Relaxed structures from a DFT study of interstitial Mo inside the layer in free-standing monolayer MoS2 (2H) under 2% biaxial compression

They can include metastable forms and reference structures, such as a clean host or a free molecule. Learned potentials proposed many of the starting structures, and made any amorphous part.

A slab (Mo37S72, charge -2), relaxed in r2SCAN+rVV10:
109
Lattice="18.6531 0 0 -9.3265 16.154 0 0 0 19" pbc="T T F"
S 5.858 12.345 7.425
S 4.528 9.743 7.689
S 7.763 9.777 7.665
S 10.939 9.816 7.739
S 9.472 12.5 7.69
S 2.982 12.56 7.747
S 7.653 15.14 7.743
S 3.062 7.14 7.848
S 6.19 7.091 7.794
S 9.349 7.109 7.778
S 12.469 7.134 7.809
S -4.618 9.856 7.807
S -1.565 9.888 7.832
S 1.484 9.857 7.793
S -6.092 12.556 7.809
S -0.04 12.592 7.84
S 9.332 1.791 7.907
S 12.502 1.793 7.905
S 7.763 4.434 7.883
S 10.91 4.442 7.858
S 14.045 4.464 7.894
S -3.082 7.171 7.851
S -0.015 7.184 7.886
S -3.095 12.607 7.885
S -1.566 15.292 7.924
S 1.571 15.288 7.869
S 4.737 15.32 7.876
S 6.169 1.797 7.992
S 15.686 1.808 8.041
S 4.63 4.433 7.968
S -1.507 4.497 8.004
S 1.558 4.549 8.003
S -4.708 15.314 8.003
S 3.034 1.825 8.165
S -7.845 15.307 8.196
S 0.087 1.877 8.281
Mo 7.451 13.047 8.941
Mo 6.104 10.654 9.185
Mo 9.328 10.713 9.236
Mo 7.769 8.041 9.308
Mo 10.892 8.051 9.348
Mo 3.065 10.749 9.32
Mo 4.609 13.379 9.259
Mo 9.343 5.364 9.411
Mo 12.453 5.374 9.427
Mo -4.653 8.073 9.394
Mo -1.563 8.122 9.437
Mo 1.542 8.118 9.427
Mo 4.639 8.058 9.358
Mo -6.178 10.729 9.37
Mo -3.1 10.776 9.419
Mo -0.014 10.788 9.405
Mo 1.532 13.461 9.403
Mo 9.357 0 9.477
Mo 7.788 2.683 9.504
Mo 10.913 2.678 9.464
Mo 14.031 2.704 9.508
Mo -3.108 5.44 9.488
Mo 6.226 5.376 9.456
Mo 3.124 5.469 9.53
Mo -7.565 13.292 9.465
Mo -4.622 13.448 9.505
Mo -1.538 13.47 9.465
Mo 3.153 16.132 9.453
Mo 6.335 16.137 9.54
Mo 4.668 2.709 9.622
Mo 0.014 5.499 9.564
Mo 8.934 14.678 9.631
Mo -3.087 16.151 9.552
Mo -1.521 2.836 9.709
Mo -6.156 16.121 9.715
Mo 1.565 2.986 9.764
Mo 0.418 0.619 10.204
S 7.73 9.871 10.804
S 6.165 12.445 10.768
S 9.209 12.543 10.816
S 6.239 7.226 10.945
S 9.319 7.2 10.926
S 4.651 9.87 10.878
S 10.831 9.867 10.887
S 3.12 12.533 10.908
S 12.464 1.765 11.046
S 7.807 4.514 11.031
S 10.895 4.496 11.009
S 12.422 7.196 10.963
S -3.131 7.254 11.021
S 3.137 7.303 11.025
S -4.663 9.846 10.972
S -1.554 9.911 11.004
S 1.564 9.923 10.968
S -3.064 12.533 11.043
S 0.024 12.558 11.01
S 4.729 15.136 10.966
S 1.602 15.225 11.022
S 6.273 1.799 11.134
S 9.371 1.791 11.058
S 15.515 1.805 11.132
S 13.98 4.524 11.051
S 4.708 4.568 11.112
S -0.008 7.327 11.062
S -6.125 12.416 11.075
S -1.493 15.241 11.075
S -1.603 4.699 11.161
S 1.608 4.801 11.231
S -4.555 15.198 11.18
S 3.133 1.86 11.258
S -7.587 15.046 11.305
S 7.888 15.64 11.455
S 0.001 2.396 11.575

A slab (Mo37S72), relaxed in r2SCAN+rVV10:
109
Lattice="18.6531 0 0 -9.3265 16.154 0 0 0 19" pbc="T T F"
S -7.41 15.467 6.81
Mo -8.391 14.899 8.61
S 3.043 1.731 8.937
S 6.186 1.776 8.9
S 9.316 1.791 8.898
S 12.442 1.803 8.913
S 1.544 4.474 8.947
S 4.64 4.464 8.91
S 7.764 4.48 8.898
S 10.884 4.489 8.913
S 13.997 4.491 8.938
S -3.107 7.181 8.946
S -0.002 7.176 8.938
S 3.106 7.176 8.915
S 6.218 7.174 8.903
S 9.337 7.181 8.913
S 12.442 7.183 8.938
S -1.559 9.872 8.937
S 1.557 9.873 8.917
S 4.677 9.878 8.907
S 7.802 9.884 8.921
S -3.125 12.562 8.947
S -0.004 12.563 8.915
S 3.121 12.573 8.906
S 6.245 12.58 8.927
S 9.362 12.643 8.898
S -4.751 15.232 8.937
S -1.586 15.248 8.909
S 7.859 15.247 8.897
S 1.55 15.26 8.902
S 4.689 15.276 8.921
S 0.009 1.773 9.007
S 15.565 1.815 8.954
S -1.549 4.477 8.96
S -4.67 9.882 8.959
S 10.908 9.88 8.954
S -6.232 12.583 9.007
Mo 12.433 0.005 10.482
Mo 15.566 0.014 10.517
Mo 1.555 2.691 10.543
Mo 4.64 2.664 10.487
Mo 7.755 2.683 10.472
Mo 10.872 2.689 10.482
Mo 13.986 2.693 10.51
Mo -3.108 5.387 10.524
Mo 0.003 5.39 10.527
Mo 3.109 5.384 10.497
Mo 6.209 5.372 10.476
Mo 9.319 5.378 10.482
Mo 12.43 5.382 10.506
Mo -4.661 8.076 10.524
Mo -1.549 8.08 10.518
Mo 1.562 8.082 10.499
Mo 4.669 8.078 10.481
Mo 7.775 8.073 10.482
Mo 10.88 8.073 10.51
Mo -3.103 10.769 10.527
Mo 0.008 10.773 10.499
Mo 3.12 10.776 10.484
Mo 6.233 10.775 10.486
Mo 9.349 10.781 10.517
Mo -4.665 13.463 10.543
Mo -1.555 13.462 10.497
Mo 1.559 13.466 10.48
Mo 4.676 13.472 10.486
Mo 7.789 13.471 10.531
Mo -6.327 16.091 10.504
Mo -3.145 16.148 10.487
Mo -0.015 16.152 10.476
Mo -1.554 2.701 10.562
Mo -6.21 10.765 10.561
Mo 18.614 0.037 10.662
Mo 10.893 13.409 10.662
S 3.105 1.747 12.077
S 6.204 1.787 12.055
S 9.309 1.79 12.051
S 12.416 1.79 12.067
S 15.524 1.789 12.106
S -1.557 4.511 12.114
S 1.572 4.504 12.098
S 4.662 4.468 12.06
S 7.759 4.474 12.051
S 10.864 4.477 12.066
S 13.978 4.485 12.09
S -3.104 7.183 12.098
S 0.015 7.194 12.092
S 3.124 7.185 12.068
S 6.218 7.169 12.054
S 9.313 7.165 12.068
S 12.428 7.17 12.09
S -4.644 9.858 12.114
S -1.535 9.878 12.091
S 1.572 9.882 12.069
S 4.674 9.873 12.058
S 7.78 9.861 12.065
S 10.866 9.857 12.106
S -3.085 12.571 12.098
S 0.012 12.574 12.067
S 3.115 12.573 12.057
S 6.211 12.561 12.071
S -4.707 15.276 12.076
S -1.572 15.265 12.059
S 1.545 15.262 12.053
S 4.657 15.269 12.065
S 0.014 1.866 12.19
S -6.149 12.541 12.19
S 9.287 12.53 12.152
S -7.797 15.242 12.176
S 7.723 15.239 12.151

A slab (Mo37S72), relaxed in HSE06:
109
Lattice="18.5239 0 0 -9.262 16.0422 0 0 0 19" pbc="T T F"
S -7.374 15.354 6.812
Mo -8.327 14.8 8.615
S 6.144 1.765 8.915
S 9.253 1.779 8.915
S 12.356 1.792 8.931
S 4.608 4.434 8.927
S 7.711 4.45 8.915
S 10.81 4.458 8.931
S 3.084 7.127 8.934
S 6.175 7.125 8.92
S 9.273 7.131 8.932
S 1.546 9.804 8.936
S 4.645 9.81 8.924
S 7.748 9.814 8.938
S -0.004 12.475 8.933
S 3.099 12.485 8.924
S 6.203 12.493 8.944
S 9.299 12.552 8.918
S -1.574 15.142 8.926
S 7.802 15.145 8.916
S 1.54 15.154 8.92
S 4.656 15.171 8.937
S 3.02 1.724 8.951
S 0.005 1.769 9.023
S 15.457 1.806 8.971
S -1.539 4.449 8.98
S 1.532 4.446 8.966
S 13.9 4.462 8.958
S -3.085 7.131 8.967
S -0.003 7.126 8.958
S 12.358 7.133 8.958
S -4.635 9.811 8.98
S -1.548 9.802 8.958
S 10.836 9.809 8.972
S -6.184 12.489 9.023
S -3.101 12.472 8.965
S -4.715 15.121 8.95
Mo 12.347 0.005 10.491
Mo 15.457 0.016 10.524
Mo 4.608 2.645 10.494
Mo 7.702 2.664 10.48
Mo 10.796 2.67 10.492
Mo 13.889 2.675 10.521
Mo 3.088 5.347 10.507
Mo 6.166 5.335 10.485
Mo 9.255 5.341 10.492
Mo 12.345 5.344 10.518
Mo -3.087 5.351 10.537
Mo 0.003 5.354 10.539
Mo -4.628 8.019 10.537
Mo -1.538 8.024 10.531
Mo 1.551 8.026 10.51
Mo 4.638 8.023 10.491
Mo 7.722 8.016 10.492
Mo 10.805 8.016 10.521
Mo -3.08 10.694 10.539
Mo 0.008 10.699 10.51
Mo 3.099 10.702 10.493
Mo 6.191 10.7 10.495
Mo 9.286 10.704 10.526
Mo -1.544 13.368 10.506
Mo 1.548 13.373 10.49
Mo 4.644 13.379 10.495
Mo 7.737 13.38 10.538
Mo -6.285 15.978 10.504
Mo -3.124 16.037 10.493
Mo -0.015 16.04 10.484
Mo -1.546 2.685 10.572
Mo 1.543 2.674 10.551
Mo -6.166 10.687 10.572
Mo -4.631 13.368 10.55
Mo 18.483 0.039 10.664
Mo 10.819 13.314 10.664
S 3.083 1.73 12.072
S 6.16 1.774 12.053
S 9.244 1.778 12.051
S 12.329 1.777 12.069
S 15.416 1.776 12.107
S 4.63 4.435 12.06
S 7.705 4.442 12.052
S 10.787 4.445 12.068
S -1.546 4.48 12.119
S 1.562 4.473 12.101
S 13.881 4.454 12.094
S -3.082 7.133 12.104
S 0.016 7.145 12.096
S 3.103 7.135 12.07
S 6.175 7.119 12.055
S 9.248 7.115 12.07
S 12.342 7.12 12.094
S -4.611 9.79 12.118
S -1.523 9.81 12.096
S 1.562 9.814 12.072
S 4.643 9.805 12.059
S 7.726 9.793 12.066
S 10.79 9.788 12.107
S -3.063 12.485 12.1
S 0.013 12.488 12.069
S 3.095 12.487 12.058
S 6.171 12.475 12.07
S 7.669 15.136 12.15
S -4.678 15.173 12.071
S -1.562 15.161 12.059
S 1.534 15.156 12.054
S 4.626 15.163 12.065
S 0.015 1.852 12.188
S 9.224 12.443 12.15
S -6.107 12.455 12.188
S -7.743 15.137 12.167

A slab (Mo37S72, charge +2, net moment 2 μB), relaxed in HSE06:
109
Lattice="18.5239 0 0 -9.262 16.0422 0 0 0 19" pbc="T T F"
S -0.008 2.163 7.722
S -7.395 14.953 7.723
S 7.428 14.981 7.739
S 6.183 1.79 7.925
S 9.261 1.787 7.927
S 12.334 1.793 7.924
S 15.42 1.805 7.95
S -1.58 4.532 7.934
S 1.57 4.532 7.926
S 4.643 4.459 7.925
S 7.721 4.457 7.927
S 10.799 4.459 7.927
S 13.877 4.467 7.927
S 3.096 7.148 7.926
S 6.179 7.126 7.927
S 9.262 7.122 7.927
S 12.344 7.127 7.927
S -3.094 7.152 7.924
S 0.001 7.159 7.923
S -4.615 9.787 7.924
S -1.536 9.808 7.926
S 1.546 9.81 7.925
S 4.626 9.794 7.925
S 7.72 9.784 7.925
S 10.807 9.783 7.928
S -6.128 12.408 7.936
S 6.149 12.426 7.938
S -3.063 12.464 7.925
S 0.006 12.476 7.926
S 3.076 12.471 7.923
S -4.554 15.136 7.928
S -1.525 15.149 7.927
S 1.533 15.151 7.925
S 4.575 15.154 7.938
S 3.085 1.781 7.965
S 9.273 12.45 7.951
Mo 0.028 0.018 8.394
Mo 6.204 0.005 9.5
Mo 9.265 0.005 9.499
Mo 12.321 0.01 9.499
Mo -1.557 2.748 9.499
Mo 4.643 2.68 9.499
Mo 7.721 2.677 9.499
Mo 10.798 2.68 9.499
Mo 13.874 2.684 9.5
Mo 1.524 2.762 9.499
Mo 6.179 5.348 9.499
Mo 9.26 5.346 9.499
Mo 0.001 5.39 9.499
Mo 3.107 5.371 9.499
Mo 12.339 5.35 9.5
Mo 15.413 5.384 9.499
Mo -1.544 8.034 9.5
Mo 1.547 8.036 9.499
Mo 4.637 8.021 9.499
Mo 7.721 8.011 9.5
Mo 10.803 8.01 9.5
Mo 13.89 8.019 9.5
Mo -3.077 10.688 9.5
Mo 0.005 10.698 9.499
Mo 3.086 10.694 9.499
Mo 6.169 10.664 9.5
Mo 9.261 10.672 9.501
Mo 12.369 10.656 9.501
Mo -7.661 13.32 9.501
Mo -4.595 13.348 9.501
Mo 7.69 13.346 9.5
Mo -1.53 13.364 9.5
Mo 1.542 13.368 9.499
Mo 4.607 13.354 9.499
Mo -6.111 15.981 9.5
Mo 6.144 16.029 9.499
Mo 0.027 0.018 10.601
S 3.085 1.782 11.034
S 15.42 1.805 11.049
S 6.183 1.791 11.074
S 9.261 1.787 11.071
S 12.334 1.793 11.074
S -1.579 4.532 11.065
S 1.571 4.533 11.072
S 4.643 4.459 11.073
S 7.721 4.457 11.071
S 10.798 4.459 11.072
S 13.877 4.467 11.072
S 3.096 7.148 11.071
S 6.178 7.126 11.071
S 9.261 7.121 11.072
S 12.344 7.126 11.072
S -3.094 7.152 11.076
S 0.001 7.159 11.075
S -4.615 9.787 11.076
S -1.536 9.808 11.073
S 1.546 9.81 11.073
S 4.626 9.793 11.073
S 7.719 9.784 11.075
S 10.807 9.783 11.073
S -6.128 12.408 11.067
S 6.148 12.426 11.061
S -3.062 12.464 11.076
S 0.007 12.476 11.073
S 3.077 12.471 11.075
S 9.272 12.45 11.051
S -4.554 15.137 11.073
S -1.524 15.149 11.072
S 1.533 15.151 11.073
S 4.575 15.154 11.06
S -0.007 2.163 11.277
S -7.396 14.955 11.278
S 7.428 14.981 11.259

A slab (Mo37S72, charge -1, net moment 1 μB), relaxed in HSE06:
109
Lattice="18.5239 0 0 -9.262 16.0422 0 0 0 19" pbc="T T F"
S 0 2.106 7.74
S -7.378 14.967 7.686
S 7.379 14.968 7.687
S 6.184 1.785 7.93
S 9.262 1.784 7.934
S 12.341 1.785 7.93
S -1.565 4.509 7.935
S 1.565 4.509 7.935
S 4.637 4.458 7.932
S 7.721 4.458 7.933
S 10.803 4.458 7.933
S 13.887 4.458 7.932
S -3.089 7.143 7.928
S 0 7.149 7.926
S 3.089 7.143 7.928
S 6.177 7.13 7.934
S 9.262 7.13 7.933
S 12.348 7.13 7.934
S -4.616 9.791 7.929
S -1.538 9.802 7.929
S 1.538 9.802 7.929
S 4.616 9.791 7.929
S 7.719 9.801 7.933
S 10.805 9.801 7.933
S -6.129 12.425 7.936
S 6.129 12.426 7.936
S -3.063 12.462 7.925
S 0 12.469 7.929
S 3.063 12.462 7.925
S -4.563 15.142 7.941
S -1.526 15.142 7.928
S 1.526 15.142 7.928
S 4.563 15.142 7.941
S 3.09 1.781 7.959
S 15.435 1.781 7.959
S 9.262 12.491 7.963
Mo 9.263 15.988 8.385
Mo -1.546 2.737 9.5
Mo 1.547 2.737 9.5
Mo 4.641 2.675 9.501
Mo 7.722 2.677 9.501
Mo 10.802 2.677 9.501
Mo 13.884 2.675 9.501
Mo 6.179 5.349 9.501
Mo 9.262 5.349 9.502
Mo 12.346 5.349 9.501
Mo -3.099 5.374 9.501
Mo 0 5.384 9.501
Mo 3.1 5.374 9.501
Mo -4.628 8.02 9.501
Mo -1.542 8.03 9.501
Mo 1.543 8.03 9.501
Mo 4.628 8.02 9.501
Mo 7.72 8.02 9.502
Mo 10.805 8.02 9.502
Mo -6.153 10.667 9.501
Mo -3.074 10.687 9.501
Mo 0 10.691 9.501
Mo 3.074 10.687 9.501
Mo 6.154 10.667 9.501
Mo 9.262 10.694 9.501
Mo -7.645 13.348 9.501
Mo -4.588 13.343 9.501
Mo 4.589 13.343 9.501
Mo 7.645 13.347 9.501
Mo -1.532 13.359 9.502
Mo 1.532 13.359 9.501
Mo -6.124 16.005 9.501
Mo -3.049 16.04 9.501
Mo 0 16.039 9.502
Mo 3.049 16.04 9.501
Mo 6.124 16.006 9.5
Mo 9.263 15.987 10.607
S 3.089 1.781 11.041
S 15.435 1.781 11.041
S 9.262 12.491 11.038
S 6.183 1.785 11.072
S 9.262 1.784 11.069
S 12.342 1.785 11.072
S -1.565 4.508 11.066
S 1.565 4.508 11.067
S 4.637 4.457 11.07
S 7.721 4.458 11.07
S 10.804 4.458 11.07
S 13.888 4.458 11.07
S -3.089 7.142 11.074
S 0 7.148 11.076
S 3.089 7.142 11.074
S 6.176 7.129 11.069
S 9.262 7.13 11.07
S 12.348 7.13 11.069
S -4.616 9.791 11.074
S -1.538 9.802 11.074
S 1.539 9.802 11.074
S 4.617 9.791 11.074
S 7.719 9.801 11.07
S 10.805 9.801 11.07
S -6.129 12.426 11.066
S 6.129 12.426 11.066
S -3.063 12.462 11.078
S 0 12.469 11.074
S 3.063 12.462 11.078
S -4.564 15.142 11.061
S -1.526 15.143 11.075
S 1.527 15.143 11.075
S 4.564 15.143 11.061
S 0 2.104 11.26
S -7.38 14.968 11.314
S 7.381 14.968 11.313

A slab (Mo37S72, charge -2), relaxed in HSE06:
109
Lattice="18.5239 0 0 -9.262 16.0422 0 0 0 19" pbc="T T F"
S 0 2.185 7.706
S -7.332 14.935 7.666
S 7.332 14.934 7.666
S 3.104 1.796 7.982
S 6.198 1.793 8
S 9.262 1.791 8.021
S 12.326 1.793 8
S 15.42 1.796 7.982
S -1.573 4.532 8.01
S 1.573 4.532 8.01
S 4.642 4.485 8.025
S 7.723 4.481 8.037
S 10.801 4.481 8.037
S 13.881 4.485 8.025
S 0 7.154 8.046
S -3.057 12.445 8.033
S 3.057 12.445 8.033
S 0 12.453 8.04
S -4.531 15.121 7.997
S -1.517 15.132 8.014
S 1.517 15.132 8.014
S 4.531 15.121 7.997
Mo 9.262 16.036 8.041
S -3.088 7.153 8.051
S 3.088 7.153 8.051
S 6.179 7.152 8.062
S 9.262 7.154 8.063
S 12.345 7.152 8.062
S -4.613 9.79 8.06
S -1.537 9.796 8.058
S 1.537 9.796 8.058
S 4.613 9.79 8.06
S 7.72 9.821 8.073
S 10.804 9.821 8.073
S -6.133 12.415 8.054
S 6.132 12.414 8.054
S 9.262 12.518 8.074
Mo -1.55 2.714 9.524
Mo 1.55 2.714 9.524
Mo -6.12 16.012 9.506
Mo 6.12 16.012 9.506
Mo 6.216 0.003 9.569
Mo 9.262 -0.001 9.587
Mo 12.308 0.003 9.569
Mo 4.643 2.676 9.558
Mo 7.723 2.684 9.588
Mo 10.801 2.684 9.588
Mo 13.88 2.676 9.558
Mo -3.093 5.366 9.603
Mo 0 5.364 9.592
Mo 3.093 5.366 9.603
Mo 6.179 5.357 9.611
Mo 9.262 5.358 9.615
Mo 12.345 5.357 9.611
Mo -4.623 8.021 9.634
Mo -1.541 8.023 9.629
Mo 1.541 8.023 9.629
Mo 4.623 8.021 9.634
Mo 7.719 8.035 9.637
Mo 10.805 8.035 9.637
Mo -6.145 10.667 9.637
Mo -3.07 10.685 9.629
Mo 0 10.687 9.628
Mo 3.07 10.685 9.629
Mo 6.145 10.667 9.637
Mo 9.262 10.718 9.635
Mo -4.583 13.344 9.594
Mo 4.583 13.344 9.594
Mo -7.616 13.402 9.62
Mo -1.53 13.359 9.603
Mo 1.53 13.359 9.603
Mo 7.616 13.401 9.62
Mo 9.263 15.78 10.249
S 3.076 1.767 11.074
S 6.173 1.787 11.143
S 12.351 1.787 11.143
S 15.448 1.767 11.074
S -1.55 4.438 11.14
S 1.551 4.438 11.14
S -4.59 15.168 11.116
S 4.59 15.168 11.116
S 9.262 1.787 11.154
S 0 1.881 11.18
S 4.632 4.435 11.159
S 13.892 4.435 11.159
S 7.718 4.453 11.173
S 10.806 4.453 11.173
S -3.082 7.119 11.196
S 0 7.115 11.191
S 3.082 7.119 11.196
S 6.175 7.126 11.196
S 9.262 7.132 11.198
S 12.349 7.126 11.196
S -4.607 9.793 11.211
S -1.536 9.798 11.203
S 1.536 9.798 11.203
S 4.607 9.793 11.211
S 7.72 9.823 11.204
S 10.804 9.823 11.204
S -6.124 12.459 11.183
S -3.064 12.479 11.186
S 0 12.48 11.184
S 3.064 12.479 11.186
S 6.124 12.459 11.183
S 9.262 12.55 11.154
S -1.534 15.156 11.159
S 1.534 15.156 11.159
S -7.391 15.058 11.334
S 7.392 15.058 11.333

A slab (Mo37S72, charge -2), relaxed in HSE06:
109
Lattice="18.5239 0 0 -9.262 16.0422 0 0 0 19" pbc="T T F"
S 5.853 12.281 7.433
S 7.712 9.702 7.646
S 4.514 9.689 7.661
S 10.85 9.743 7.715
S 9.387 12.414 7.695
S 2.98 12.487 7.725
S 10.826 4.4 7.838
S 6.144 7.029 7.766
S 9.277 7.045 7.751
S -3.064 7.112 7.81
S -0.016 7.139 7.841
S 3.047 7.096 7.809
S 12.374 7.074 7.776
S -4.589 9.781 7.764
S -1.551 9.823 7.785
S 1.484 9.799 7.75
S -6.06 12.462 7.79
S -3.075 12.52 7.848
S -0.032 12.515 7.804
S 7.647 15.087 7.826
S 9.26 1.775 7.894
S 12.414 1.777 7.901
S 7.699 4.389 7.864
S 13.94 4.422 7.876
S -1.556 15.19 7.903
S 1.574 15.192 7.857
S 4.733 15.23 7.891
S 6.109 1.777 7.982
S -1.498 4.448 7.985
S 4.587 4.383 7.95
S 1.54 4.532 7.964
S -4.68 15.199 7.981
S 15.569 1.794 8.053
S 2.982 1.798 8.178
S -7.81 15.18 8.238
S 0.089 1.829 8.331
Mo 7.412 13.013 8.967
Mo 6.081 10.58 9.161
Mo 9.248 10.626 9.212
Mo 4.586 13.29 9.247
Mo -4.623 8.011 9.344
Mo 4.61 8.007 9.315
Mo 7.711 7.973 9.275
Mo 10.81 7.986 9.309
Mo -6.133 10.638 9.328
Mo 3.051 10.681 9.278
Mo 10.829 2.656 9.444
Mo 6.173 5.33 9.425
Mo 9.27 5.317 9.381
Mo 12.359 5.335 9.394
Mo -3.089 5.403 9.45
Mo -1.553 8.071 9.381
Mo 1.532 8.071 9.373
Mo -3.076 10.696 9.366
Mo -0.01 10.717 9.353
Mo -1.525 13.373 9.424
Mo 1.528 13.369 9.37
Mo 3.138 16.023 9.445
Mo 7.723 2.657 9.481
Mo 13.923 2.69 9.498
Mo 3.098 5.443 9.489
Mo 0.01 5.478 9.521
Mo -7.525 13.168 9.451
Mo -4.586 13.34 9.471
Mo -3.069 16.028 9.528
Mo 0.03 16.04 9.452
Mo 15.55 0.01 9.569
Mo 4.617 2.679 9.605
Mo -1.527 2.817 9.701
Mo 1.537 3.017 9.743
Mo 8.9 14.605 9.719
Mo -6.097 15.975 9.708
Mo 0.518 0.657 10.277
S 4.62 9.803 10.83
S 7.672 9.785 10.769
S 10.758 9.785 10.84
S 6.117 12.347 10.752
S 9.12 12.434 10.798
S 9.252 7.141 10.884
S 12.335 7.147 10.914
S 6.186 7.171 10.901
S -4.622 9.766 10.915
S -1.54 9.843 10.941
S 1.554 9.858 10.91
S 3.096 12.441 10.87
S 9.296 1.773 11.027
S 12.365 1.757 11.027
S 7.742 4.478 10.995
S 10.813 4.466 10.972
S 13.877 4.51 11.015
S -3.107 7.21 10.962
S -0.012 7.297 11.002
S 3.114 7.268 10.969
S -6.068 12.297 11.029
S -3.035 12.43 10.991
S 0.025 12.464 10.958
S 4.692 15.023 10.962
S -1.48 15.122 11.036
S 1.588 15.113 10.991
S 6.218 1.776 11.105
S 15.389 1.817 11.132
S 4.66 4.537 11.073
S -1.595 4.69 11.119
S 3.059 1.837 11.219
S 1.591 4.819 11.193
S -4.505 15.061 11.156
S -7.513 14.871 11.301
S 7.873 15.617 11.506
S -0.002 2.443 11.567

A slab (Mo37S72, charge +2), relaxed in rev-vdW-DF2:
109
Lattice="18.6397 0 0 -9.3199 16.1425 0 0 0 19" pbc="T T F"
S -0.001 2.177 7.748
S -7.435 15.053 7.748
S 7.438 15.056 7.744
S 3.124 1.803 7.933
S 6.23 1.805 7.907
S 9.321 1.801 7.907
S 12.411 1.805 7.906
S 15.517 1.805 7.933
S 4.678 4.493 7.907
S 7.774 4.488 7.908
S 10.868 4.488 7.908
S 13.963 4.493 7.907
S -1.592 4.567 7.915
S 1.594 4.565 7.916
S -3.114 7.196 7.905
S 0.001 7.202 7.905
S 3.116 7.196 7.905
S 6.22 7.171 7.907
S 9.321 7.167 7.908
S 12.421 7.171 7.907
S -4.645 9.847 7.905
S 4.648 9.848 7.905
S 7.769 9.846 7.907
S 10.873 9.846 7.907
S -1.548 9.868 7.907
S 1.55 9.868 7.907
S -6.161 12.48 7.916
S -3.082 12.543 7.905
S 3.085 12.543 7.905
S 6.165 12.482 7.916
S 9.321 12.536 7.933
S 0.001 12.551 7.907
S -4.57 15.24 7.916
S -1.53 15.243 7.905
S 1.532 15.243 7.905
S 4.572 15.24 7.916
Mo 0.002 0.001 8.404
Mo 6.259 0.008 9.502
Mo 9.321 0.008 9.502
Mo 12.383 0.009 9.501
Mo 4.677 2.7 9.501
Mo 7.774 2.699 9.502
Mo 10.867 2.699 9.502
Mo 13.963 2.701 9.501
Mo -1.553 2.767 9.5
Mo 1.554 2.764 9.501
Mo 0.001 5.427 9.501
Mo 3.137 5.417 9.501
Mo 6.224 5.383 9.502
Mo 9.321 5.381 9.502
Mo 12.417 5.384 9.502
Mo 15.504 5.417 9.501
Mo -1.554 8.083 9.502
Mo 1.557 8.083 9.502
Mo 4.667 8.068 9.502
Mo 7.771 8.062 9.502
Mo 10.871 8.062 9.502
Mo 13.974 8.068 9.502
Mo 6.2 10.719 9.501
Mo 9.321 10.742 9.501
Mo 12.443 10.719 9.502
Mo -3.097 10.755 9.502
Mo 0.001 10.762 9.502
Mo 3.1 10.755 9.502
Mo -7.7 13.414 9.501
Mo -4.619 13.429 9.502
Mo -1.542 13.449 9.502
Mo 1.544 13.449 9.502
Mo 4.621 13.43 9.501
Mo 7.704 13.418 9.5
Mo -6.149 16.106 9.501
Mo 6.153 16.106 9.5
Mo 0.002 0.001 10.596
S 3.123 1.803 11.068
S 6.229 1.805 11.096
S 9.321 1.801 11.096
S 12.412 1.805 11.096
S 15.518 1.804 11.068
S 4.678 4.492 11.096
S 7.774 4.488 11.096
S 10.868 4.488 11.096
S 13.964 4.492 11.096
S -1.592 4.566 11.087
S 1.593 4.564 11.086
S -3.114 7.196 11.099
S 0.001 7.202 11.098
S 3.116 7.196 11.098
S 6.22 7.171 11.096
S 9.321 7.167 11.096
S 12.421 7.171 11.096
S -4.645 9.847 11.099
S 4.648 9.848 11.098
S 7.769 9.846 11.096
S 10.872 9.846 11.096
S -1.548 9.868 11.097
S 1.551 9.868 11.097
S -6.162 12.48 11.087
S -3.083 12.543 11.099
S 3.085 12.543 11.099
S 6.165 12.482 11.086
S 9.321 12.537 11.068
S 0.001 12.551 11.097
S -4.57 15.24 11.087
S -1.53 15.243 11.099
S 1.533 15.244 11.098
S 4.573 15.241 11.086
S -0.001 2.177 11.252
S -7.435 15.053 11.253
S 7.438 15.056 11.256
